Relaxed structures: R3m InSe(0001) on I4/mmm Ba4As2O(001)

9 cells of InSe(0001) on 5 of Ba4As2O(001), with [10-10] along [1-10]; the film is strained by +4.3% and +0.3% in the plane and −1.5% along its normal. The learned potential PET-MAD placed the film on the substrate, for up to three pairs of terminations. DFT then relaxed up to 6 Å on each side of the interface, with the rest of the substrate held and the rest of the film rigid, and the same atoms of each slab alone.

The strained slab of R3m InSe(0001) alone (54 In and 54 Se atoms), relaxed in r2SCAN+rVV10:
108
Lattice="5.1361 5.1361 0 -15.4082 10.2722 0 0 0 35.84" pbc="T T F"
Se 0.829 1.781 6.993
Se -2.024 4.634 6.993
Se 1.97 5.776 6.993
Se -8.872 6.346 6.993
Se -4.878 7.488 6.993
Se -0.883 8.629 6.993
Se -11.726 9.2 6.993
Se -7.731 10.341 6.993
Se -10.585 13.195 6.993
In -1.475 2.33 8.213
In 2.52 3.471 8.213
In -4.328 5.184 8.213
In -0.333 6.325 8.213
In -7.181 8.037 8.213
In -3.187 9.178 8.213
In -14.03 9.749 8.213
In -10.035 10.89 8.213
In -6.04 12.032 8.213
In -1.484 2.332 11.01
In 2.511 3.473 11.01
In -4.337 5.186 11.01
In -0.342 6.327 11.01
In -7.19 8.039 11.01
In -3.196 9.18 11.01
In -14.038 9.751 11.01
In -10.044 10.892 11.01
In -6.049 12.034 11.01
Se 0.822 1.784 12.225
Se -2.031 4.637 12.225
Se 1.963 5.778 12.225
Se -8.879 6.349 12.225
Se -4.885 7.49 12.225
Se -0.89 8.632 12.225
Se -11.733 9.202 12.225
Se -7.738 10.344 12.225
Se -10.591 13.197 12.225
Se -3.737 2.932 15.303
Se 0.257 4.074 15.303
Se 4.252 5.215 15.303
Se -6.591 5.786 15.303
Se -2.596 6.927 15.303
Se -9.444 8.639 15.303
Se -5.449 9.78 15.303
Se -12.297 11.492 15.303
Se -8.303 12.634 15.303
In 0.806 1.771 16.522
In -2.047 4.624 16.522
In 1.948 5.766 16.522
In -8.895 6.336 16.522
In -4.901 7.478 16.522
In -0.906 8.619 16.522
In -11.749 9.19 16.522
In -7.754 10.331 16.522
In -10.607 13.184 16.522
In 0.802 1.763 19.316
In -2.051 4.616 19.316
In 1.944 5.757 19.316
In -8.899 6.328 19.316
In -4.904 7.469 19.316
In -0.91 8.611 19.316
In -11.753 9.181 19.316
In -7.758 10.323 19.316
In -10.611 13.176 19.316
Se -3.743 2.925 20.534
Se 0.251 4.066 20.534
Se 4.246 5.208 20.534
Se -6.597 5.778 20.534
Se -2.602 6.92 20.534
Se -9.45 8.632 20.534
Se -5.455 9.773 20.534
Se -12.303 11.485 20.534
Se -8.309 12.627 20.534
Se -1.455 2.362 23.613
Se 2.54 3.503 23.613
Se -4.308 5.215 23.613
Se -0.313 6.357 23.613
Se -7.161 8.069 23.613
Se -3.167 9.21 23.613
Se -14.009 9.78 23.613
Se -10.015 10.922 23.613
Se -6.02 12.063 23.613
In -3.759 2.912 24.831
In 0.236 4.053 24.831
In 4.23 5.195 24.831
In -6.613 5.766 24.831
In -2.618 6.907 24.831
In -9.466 8.619 24.831
In -5.471 9.76 24.831
In -12.319 11.472 24.831
In -8.325 12.614 24.831
In -3.752 2.911 27.626
In 0.243 4.052 27.626
In 4.238 5.194 27.626
In -6.605 5.764 27.626
In -2.61 6.906 27.626
In -9.459 8.618 27.626
In -5.464 9.759 27.626
In -12.312 11.471 27.626
In -8.317 12.612 27.626
Se -1.449 2.362 28.847
Se 2.546 3.504 28.847
Se -4.302 5.216 28.847
Se -0.308 6.357 28.847
Se -7.156 8.069 28.847
Se -3.161 9.21 28.847
Se -14.004 9.781 28.847
Se -10.009 10.922 28.847
Se -6.014 12.064 28.847
